Relaxed crystal structures

ZnO (Cmcm), relaxed in r2SCAN:
{"group": "Cmcm", "cell": {"a": 3.131, "b": 12.393, "c": 4.304}, "sites": [["Zn", "4c", 0, 0.0789, 0.25], ["Zn", "4c", 0, 0.3159, 0.25], ["O", "4c", 0, 0.921, 0.25], ["O", "4c", 0, 0.6868, 0.25]]}

ZnO (Cmmm), relaxed in r2SCAN:
{"group": "Cmmm", "cell": {"a": 4.351, "b": 21.794, "c": 3.255}, "sites": [["Zn", "2a", 0, 0, 0], ["Zn", "4j", 0, 0.1521, 0.5], ["Zn", "4i", 0, 0.2953, 0], ["Zn", "4j", 0, 0.4373, 0.5], ["O", "2b", 0.5, 0, 0], ["O", "4j", 0, 0.0623, 0.5], ["O", "4i", 0, 0.2049, 0], ["O", "4j", 0, 0.3477, 0.5]]}

ZnO (Immm), relaxed in r2SCAN:
{"group": "Immm", "cell": {"a": 4.399, "b": 39.809, "c": 3.321}, "sites": [["Zn", "2a", 0, 0, 0], ["Zn", "4h", 0, 0.0826, 0.5], ["Zn", "4g", 0, 0.1598, 0], ["Zn", "4h", 0, 0.2365, 0.5], ["Zn", "4g", 0, 0.3133, 0], ["Zn", "4h", 0, 0.39, 0.5], ["Zn", "4g", 0, 0.4662, 0], ["O", "2b", 0, 0.5, 0.5], ["O", "4h", 0, 0.0336, 0.5], ["O", "4g", 0, 0.1102, 0], ["O", "4h", 0, 0.1869, 0.5], ["O", "4g", 0, 0.2636, 0], ["O", "4h", 0, 0.3404, 0.5], ["O", "4g", 0, 0.4173, 0]]}

Zn8Ga2O11 (P-3m1), relaxed in r2SCAN:
{"group": "P-3m1", "cell": {"a": 3.053, "c": 26.743}, "sites": [["O", "1a", 0, 0, 0], ["Zn", "2d", "1/3", "2/3", 0.0457], ["O", "2d", "2/3", "1/3", 0.0914], ["Zn", "2c", 0, 0, 0.1371], ["O", "2d", "1/3", "2/3", 0.1828], ["Zn", "2d", "2/3", "1/3", 0.2285], ["O", "2c", 0, 0, 0.2742], ["Zn", "2d", "1/3", "2/3", 0.3201], ["O", "2d", "2/3", "1/3", 0.3618], ["Ga", "2d", "2/3", "1/3", 0.4284], ["O", "2d", "1/3", "2/3", 0.4533]]}

Zn13Ga2O16 (I4/mmm), relaxed in r2SCAN:
{"group": "I4/mmm", "cell": {"a": 8.551, "c": 8.451}, "sites": [["Zn", "2b", 0, 0, 0.5], ["Zn", "8h", 0.2455, 0.2455, 0], ["Zn", "16n", 0, 0.2432, 0.2457], ["Ga", "4c", 0, 0.5, 0], ["O", "8i", 0.2742, 0, 0], ["O", "4e", 0, 0, 0.2698], ["O", "8j", 0.236, 0.5, 0], ["O", "4d", 0, 0.5, 0.25], ["O", "8f", 0.25, 0.25, 0.25]]}

Zn6Ga2O9 (P-31m), relaxed in r2SCAN:
{"group": "P-31m", "cell": {"a": 5.188, "c": 7.311}, "sites": [["Ga", "2c", "1/3", "2/3", 0], ["Zn", "6k", 0.6732, 0, 0.3301], ["O", "6k", 0.3697, 0, 0.1599], ["O", "1b", 0, 0, 0.5], ["O", "2d", "1/3", "2/3", 0.5]]}

Zn13Ga2O16 (R-3m), relaxed in r2SCAN:
{"group": "R-3m", "cell": {"a": 6.031, "c": 29.409}, "sites": [["Ga", "6c", 0, 0, 0.2496], ["Zn", "3b", 0, 0, 0.5], ["Zn", "9e", 0.5, 0, 0], ["Zn", "9d", 0.5, 0, 0.5], ["Zn", "18h", 0.505, 0.495, 0.2532], ["O", "6c", 0, 0, 0.1248], ["O", "6c", 0, 0, 0.3748], ["O", "18h", 0.8196, 0.1804, 0.0457], ["O", "18h", 0.8294, 0.1706, 0.542]]}

ZnO (Cmmm), relaxed in r2SCAN:
{"group": "Cmmm", "cell": {"a": 4.419, "b": 57.705, "c": 3.35}, "sites": [["Zn", "2a", 0, 0, 0], ["Zn", "4j", 0, 0.0568, 0.5], ["Zn", "4i", 0, 0.1096, 0], ["Zn", "4j", 0, 0.1621, 0.5], ["Zn", "4i", 0, 0.2146, 0], ["Zn", "4j", 0, 0.2671, 0.5], ["Zn", "4i", 0, 0.3196, 0], ["Zn", "4j", 0, 0.3721, 0.5], ["Zn", "4i", 0, 0.4246, 0], ["Zn", "4j", 0, 0.4768, 0.5], ["O", "2b", 0.5, 0, 0], ["O", "4j", 0, 0.023, 0.5], ["O", "4i", 0, 0.0755, 0], ["O", "4j", 0, 0.1279, 0.5], ["O", "4i", 0, 0.1804, 0], ["O", "4j", 0, 0.2329, 0.5], ["O", "4i", 0, 0.2854, 0], ["O", "4j", 0, 0.3379, 0.5], ["O", "4i", 0, 0.3904, 0], ["O", "4j", 0, 0.4431, 0.5]]}

ZnO (Immm), relaxed in r2SCAN:
{"group": "Immm", "cell": {"a": 4.414, "b": 51.744, "c": 3.343}, "sites": [["Zn", "2a", 0, 0, 0], ["Zn", "4h", 0, 0.0634, 0.5], ["Zn", "4g", 0, 0.1224, 0], ["Zn", "4h", 0, 0.1811, 0.5], ["Zn", "4g", 0, 0.2398, 0], ["Zn", "4h", 0, 0.2985, 0.5], ["Zn", "4g", 0, 0.3572, 0], ["Zn", "4h", 0, 0.4158, 0.5], ["Zn", "4g", 0, 0.4741, 0], ["O", "2b", 0, 0.5, 0.5], ["O", "4h", 0, 0.0257, 0.5], ["O", "4g", 0, 0.0843, 0], ["O", "4h", 0, 0.143, 0.5], ["O", "4g", 0, 0.2016, 0], ["O", "4h", 0, 0.2603, 0.5], ["O", "4g", 0, 0.319, 0], ["O", "4h", 0, 0.3777, 0.5], ["O", "4g", 0, 0.4365, 0]]}
